Relaxed point defects in Lu3Pd8Zr4 (I4/mmm)

Each is one defect in a periodic cell, named by the atoms that it adds and removes. Nearby atoms may have rearranged, and its site needn't be the most stable one. Unless it was free, the lattice is the bulk crystal's, which may come from another functional.

One interstitial H atom (HLu6Pd16Zr8), relaxed in r2SCAN with the lattice free:
31
Lattice="3.4418 3.4418 0 3.4369 -3.4369 0 -5.1553 5.1553 -24.1069" pbc="T T T"
Pd 0.001 3.433 -22.391
Pd 0.006 6.876 -22.391
Lu -1.716 5.155 -20.724
Lu 1.723 5.153 -20.724
Pd -3.417 3.434 -18.957
Pd -0.018 3.433 -18.957
Zr 1.722 5.147 -17.357
Zr -1.715 5.162 -17.357
Pd -3.418 3.433 -16.049
Pd -0.017 3.434 -16.049
Pd 1.721 1.731 -14.487
Pd 1.723 5.141 -14.487
Zr 0.035 -0.005 -13.106
Zr -0.033 3.435 -13.106
H 1.722 3.436 -12.059
Zr -1.719 1.749 -11.012
Zr 1.721 1.681 -11.012
Pd 0.017 3.435 -9.631
Pd 3.427 3.437 -9.631
Pd -1.718 1.733 -8.07
Pd 1.72 1.697 -8.07
Zr 3.448 -0.001 -6.762
Zr 3.433 3.436 -6.762
Pd 1.72 -1.703 -5.162
Pd 1.719 1.696 -5.162
Lu 3.441 -0.002 -3.395
Lu 3.439 3.437 -3.395
Pd 1.719 1.715 -1.728
Pd 5.162 1.719 -1.728
Lu 3.44 -0.001 -0.006
Lu 3.441 3.436 -0.006
